Relaxed structures from a DFT study of O2 adsorbed on Ir(211)

They can include metastable forms and reference structures, such as a clean host or a free molecule. Learned potentials proposed many of the starting structures, and made any amorphous part.

A slab (Ir72O2), relaxed in rev-vdW-DF2 with the first 36 atoms held:
74
Lattice="10.5678 0 0 -2.1136 10.3543 0 0 0 22.5" pbc="T T F"
Ir 9.511 0.863 6
Ir 7.397 2.589 6
Ir 5.284 4.314 6
Ir 3.17 6.04 6
Ir 1.057 7.766 6
Ir -1.057 9.492 6
Ir 3.523 0 6.788
Ir 1.409 1.726 6.788
Ir -0.705 3.451 6.788
Ir 7.75 5.177 6.788
Ir 5.636 6.903 6.788
Ir 3.523 8.629 6.788
Ir 5.988 0.863 7.575
Ir 3.875 2.589 7.575
Ir 1.761 4.314 7.575
Ir -0.352 6.04 7.575
Ir 8.102 7.766 7.575
Ir 5.988 9.492 7.575
Ir 0 0 8.363
Ir 8.454 1.726 8.363
Ir 6.341 3.451 8.363
Ir 4.227 5.177 8.363
Ir 2.114 6.903 8.363
Ir 0 8.629 8.363
Ir 2.466 0.863 9.151
Ir 0.352 2.589 9.151
Ir 8.806 4.314 9.151
Ir 6.693 6.04 9.151
Ir 4.579 7.766 9.151
Ir 2.466 9.492 9.151
Ir 7.045 0 9.938
Ir 4.932 1.726 9.938
Ir 2.818 3.451 9.938
Ir 0.705 5.177 9.938
Ir -1.409 6.903 9.938
Ir 7.045 8.629 9.938
Ir 9.489 0.844 10.722
Ir 7.383 2.568 10.72
Ir 5.269 4.295 10.721
Ir 3.153 6.021 10.72
Ir 1.043 7.74 10.722
Ir -1.069 9.477 10.713
Ir 1.384 1.698 11.46
Ir 9.841 3.432 11.455
Ir 7.731 5.155 11.456
Ir 5.618 6.88 11.456
Ir 3.508 8.603 11.455
Ir 1.387 10.324 11.46
Ir 8.112 7.778 12.233
Ir 5.999 0.863 12.258
Ir 3.881 2.596 12.255
Ir 1.76 4.325 12.258
Ir -0.367 6.062 12.289
Ir 6.013 9.482 12.289
Ir 8.457 1.726 13.143
Ir 2.113 6.905 13.143
Ir -0.007 8.623 13.13
Ir 8.45 10.347 13.13
Ir 6.349 3.457 13.151
Ir 4.231 5.186 13.151
Ir 2.46 0.856 13.774
Ir 0.341 2.571 13.777
Ir 8.807 4.306 13.78
Ir 6.676 6.019 13.77
Ir 4.571 7.765 13.78
Ir 2.451 9.477 13.777
Ir 4.874 1.653 14.499
Ir 2.759 3.38 14.499
Ir 0.667 5.087 14.505
Ir 4.851 10.3 14.505
Ir 9.115 6.838 14.583
Ir 6.991 8.573 14.583
O 8.909 7.614 16.334
O 7.793 8.525 16.334

A slab (Ir72O2), relaxed in rev-vdW-DF2 with the first 36 atoms held:
74
Lattice="10.5678 0 0 -2.1136 10.3543 0 0 0 22.5" pbc="T T F"
Ir 9.511 0.863 6
Ir 7.397 2.589 6
Ir 5.284 4.314 6
Ir 3.17 6.04 6
Ir 1.057 7.766 6
Ir -1.057 9.492 6
Ir 3.523 0 6.788
Ir 1.409 1.726 6.788
Ir -0.705 3.451 6.788
Ir 7.75 5.177 6.788
Ir 5.636 6.903 6.788
Ir 3.523 8.629 6.788
Ir 5.988 0.863 7.575
Ir 3.875 2.589 7.575
Ir 1.761 4.314 7.575
Ir -0.352 6.04 7.575
Ir 8.102 7.766 7.575
Ir 5.988 9.492 7.575
Ir 0 0 8.363
Ir 8.454 1.726 8.363
Ir 6.341 3.451 8.363
Ir 4.227 5.177 8.363
Ir 2.114 6.903 8.363
Ir 0 8.629 8.363
Ir 2.466 0.863 9.151
Ir 0.352 2.589 9.151
Ir 8.806 4.314 9.151
Ir 6.693 6.04 9.151
Ir 4.579 7.766 9.151
Ir 2.466 9.492 9.151
Ir 7.045 0 9.938
Ir 4.932 1.726 9.938
Ir 2.818 3.451 9.938
Ir 0.705 5.177 9.938
Ir -1.409 6.903 9.938
Ir 7.045 8.629 9.938
Ir 9.494 0.845 10.717
Ir 7.381 2.563 10.713
Ir 5.271 4.295 10.716
Ir 3.148 6.024 10.714
Ir 1.04 7.747 10.714
Ir -1.072 9.473 10.717
Ir 1.393 1.699 11.46
Ir 9.848 3.427 11.453
Ir 7.729 5.149 11.455
Ir 5.613 6.876 11.457
Ir 3.502 8.607 11.45
Ir 1.391 10.334 11.453
Ir 5.97 0.886 12.281
Ir 3.869 2.599 12.28
Ir 1.779 4.304 12.282
Ir -0.344 6.046 12.253
Ir 8.105 7.775 12.258
Ir 5.993 9.504 12.256
Ir -0.002 0.007 13.15
Ir 8.456 1.73 13.132
Ir 6.341 3.454 13.131
Ir 4.219 5.181 13.113
Ir 2.116 6.905 13.142
Ir 0.001 8.63 13.152
Ir 2.45 0.82 13.763
Ir 0.339 2.582 13.768
Ir 8.784 4.305 13.773
Ir 6.688 6.032 13.776
Ir 4.576 7.75 13.771
Ir 2.442 9.465 13.767
Ir 0.617 5.121 14.494
Ir 9.111 6.829 14.497
Ir 6.977 8.562 14.502
Ir 4.861 10.27 14.495
Ir 4.985 1.613 14.582
Ir 2.75 3.474 14.586
O 4.303 2.912 15.995
O 2.906 2.726 16.409
